Relaxed structures: Pnma TiSi(001) on P4/mmm FePt(100)

2 cells of TiSi(001) on 5 of FePt(100), with [010] along [001]; the film is strained by +4.9% and +2.3% in the plane and −1.6% along its normal. The learned potential PET-MAD placed the film on the substrate, for up to three pairs of terminations. DFT then relaxed up to 6 Å on each side of the interface, with the rest of the substrate held and the rest of the film rigid, and the same atoms of each slab alone.

The interface (25 Fe, 25 Pt, 20 Si and 20 Ti atoms), relaxed in r2SCAN+rVV10:
90
Lattice="0 3.7091 0 -13.636 0 0 0 0 38.4" pbc="T T F"
Pt -12.272 1.855 6.961
Pt -9.545 1.855 6.961
Pt -6.818 1.855 6.961
Pt -4.091 1.855 6.961
Pt -1.364 1.855 6.961
Fe -10.909 0 8.324
Fe -8.182 0 8.324
Fe -5.454 0 8.324
Fe -2.727 0 8.324
Fe 0 0 8.324
Pt -12.272 1.855 9.688
Pt -9.545 1.855 9.688
Pt -6.818 1.855 9.688
Pt -4.091 1.855 9.688
Pt -1.364 1.855 9.688
Fe -10.909 0 11.052
Fe -8.182 0 11.052
Fe -5.454 0 11.052
Fe -2.727 0 11.052
Fe 0 0 11.052
Pt -12.272 1.855 12.415
Pt -9.545 1.855 12.415
Pt -6.818 1.855 12.415
Pt -4.091 1.855 12.415
Pt -1.364 1.855 12.415
Fe -10.909 0 13.779
Fe -8.182 0 13.779
Fe -5.454 0 13.779
Fe -2.727 0 13.779
Fe 0 0 13.779
Pt -12.287 1.855 15.131
Pt -9.561 1.855 15.109
Pt -6.806 1.855 15.097
Pt -4.079 1.855 15.151
Pt -1.369 1.855 15.157
Fe -8.174 0 16.346
Fe -5.424 0 16.443
Fe -10.958 0 16.46
Fe -2.718 0 16.51
Fe -0.023 0 16.475
Pt -9.609 1.855 17.83
Pt -6.79 1.855 17.817
Pt -12.276 1.855 17.884
Pt -4.091 1.855 17.955
Pt -1.37 1.855 17.97
Fe -8.276 0 18.759
Fe -13.539 0 19.16
Fe -5.536 0 19.151
Fe -2.698 0 19.226
Fe -11.007 0 19.418
Ti -7.324 1.855 20.509
Ti -4.249 1.855 20.742
Si -9.077 0 20.844
Ti -0.995 1.855 20.803
Si -12.531 0 21.35
Si -5.851 0 21.52
Si -2.7 0 21.636
Ti -10.523 1.855 21.65
Si -12.805 1.855 22.944
Si -6.107 1.855 22.981
Ti -7.973 0 23.059
Ti -0.86 0 23.239
Ti -4.47 0 23.919
Si -2.619 1.855 23.882
Si -9.531 1.855 24.027
Ti -11.365 0 24.082
Ti -7.089 1.854 25.384
Ti -0.244 1.854 25.378
Si -8.955 3.708 25.46
Si -2.137 3.708 25.46
Si -12.364 3.708 26.471
Si -5.546 3.708 26.471
Ti -10.485 1.863 26.552
Ti -3.667 1.863 26.552
Ti -7.984 0.001 27.844
Ti -1.166 0.001 27.844
Si -12.93 1.856 27.892
Si -6.112 1.856 27.892
Si -9.504 1.858 28.926
Si -2.686 1.858 28.926
Ti -11.374 3.708 28.959
Ti -4.556 3.708 28.959
Ti -7.018 1.857 30.26
Ti -0.2 1.857 30.26
Si -8.953 0.004 30.45
Si -2.135 0.004 30.45
Ti -10.723 1.861 31.248
Ti -3.905 1.861 31.248
Si -12.428 0.005 31.345
Si -5.61 0.005 31.345

The strained slab of Pnma TiSi(001) alone (20 Si and 20 Ti atoms), relaxed in r2SCAN+rVV10:
40
Lattice="0 3.7091 0 -13.636 0 0 0 0 24" pbc="T T F"
Si -9.061 3.708 6.621
Si -2.243 3.708 6.621
Ti -7.373 1.853 6.72
Ti -0.555 1.853 6.72
Si -12.454 3.707 7.493
Si -5.636 3.707 7.493
Ti -10.48 1.853 7.715
Ti -3.662 1.853 7.715
Ti -7.976 3.706 9.011
Ti -1.158 3.706 9.011
Si -12.939 1.852 9.053
Si -6.121 1.852 9.053
Si -9.551 1.852 10.063
Si -2.733 1.852 10.063
Ti -11.411 3.707 10.087
Ti -4.593 3.707 10.087
Ti -7.133 1.852 11.432
Ti -0.315 1.852 11.432
Si -8.988 3.706 11.494
Si -2.17 3.706 11.494
Si -12.397 3.706 12.506
Si -5.579 3.706 12.506
Ti -10.518 1.861 12.586
Ti -3.7 1.861 12.586
Si -12.964 1.854 13.927
Si -6.146 1.854 13.927
Ti -8.018 3.708 13.878
Ti -1.2 3.708 13.878
Si -9.537 1.855 14.961
Si -2.719 1.855 14.961
Ti -11.408 3.706 14.994
Ti -4.59 3.706 14.994
Ti -7.051 1.855 16.295
Ti -0.233 1.855 16.295
Si -8.987 0.002 16.485
Si -2.169 0.002 16.485
Ti -10.757 1.858 17.282
Ti -3.939 1.858 17.282
Si -12.462 0.003 17.379
Si -5.644 0.003 17.379

The interface (25 Fe, 25 Pt, 20 Si and 20 Ti atoms), relaxed in r2SCAN+rVV10:
90
Lattice="0 3.7091 0 -13.636 0 0 0 0 38.4" pbc="T T F"
Fe -10.909 0 6.854
Fe -8.182 0 6.854
Fe -5.454 0 6.854
Fe -2.727 0 6.854
Fe 0 0 6.854
Pt -12.272 1.855 8.218
Pt -9.545 1.855 8.218
Pt -6.818 1.855 8.218
Pt -4.091 1.855 8.218
Pt -1.364 1.855 8.218
Fe -10.909 0 9.581
Fe -8.182 0 9.581
Fe -5.454 0 9.581
Fe -2.727 0 9.581
Fe 0 0 9.581
Pt -12.272 1.855 10.945
Pt -9.545 1.855 10.945
Pt -6.818 1.855 10.945
Pt -4.091 1.855 10.945
Pt -1.364 1.855 10.945
Fe -10.909 0 12.308
Fe -8.182 0 12.308
Fe -5.454 0 12.308
Fe -2.727 0 12.308
Fe 0 0 12.308
Pt -12.272 1.855 13.672
Pt -9.545 1.855 13.672
Pt -6.818 1.855 13.672
Pt -4.091 1.855 13.672
Pt -1.364 1.855 13.672
Fe -13.605 0 15.04
Fe -10.937 0 15.02
Fe -8.178 0 15.033
Fe -5.464 0 15.001
Fe -2.723 0 15.013
Pt -9.568 1.854 16.334
Pt -1.349 1.854 16.335
Pt -6.811 1.854 16.399
Pt -4.099 1.854 16.398
Pt -12.265 1.854 16.492
Fe -8.133 3.709 17.715
Fe -5.429 3.709 17.73
Fe -2.801 3.709 17.693
Fe -10.985 0 17.839
Fe -13.549 3.709 17.803
Pt -1.352 1.854 18.946
Pt -9.486 1.854 18.956
Pt -6.781 1.854 19.161
Pt -4.128 1.854 19.176
Pt -12.275 1.854 19.528
Ti -8.014 3.708 20.698
Ti -0.743 3.708 20.713
Si -2.603 1.854 20.928
Si -9.758 1.854 21.174
Si -6.167 1.854 21.508
Si -12.985 1.854 21.849
Ti -4.189 3.708 21.779
Ti -11.211 3.708 21.895
Si -6.652 3.708 23.052
Ti -1.71 1.854 23.224
Ti -8.454 1.853 23.256
Si -13.518 3.708 23.265
Ti -5.171 1.853 24.205
Si -10.11 3.708 24.212
Si -3.308 3.708 24.203
Ti -11.978 1.854 24.312
Ti -7.646 3.707 25.528
Ti -0.888 3.707 25.614
Si -9.562 1.853 25.658
Si -2.744 1.853 25.658
Si -12.971 1.852 26.669
Si -6.153 1.852 26.669
Ti -11.092 0.007 26.75
Ti -4.274 0.007 26.75
Ti -8.591 1.854 28.042
Ti -1.773 1.854 28.042
Si -13.537 0 28.091
Si -6.72 0 28.091
Si -10.111 0.002 29.125
Si -3.293 0.002 29.125
Ti -11.981 1.852 29.157
Ti -5.163 1.852 29.157
Ti -7.625 0.001 30.458
Ti -0.807 0.001 30.458
Si -9.56 1.858 30.648
Si -2.743 1.858 30.648
Ti -11.33 0.005 31.446
Ti -4.512 0.005 31.446
Si -13.036 1.859 31.543
Si -6.218 1.859 31.543
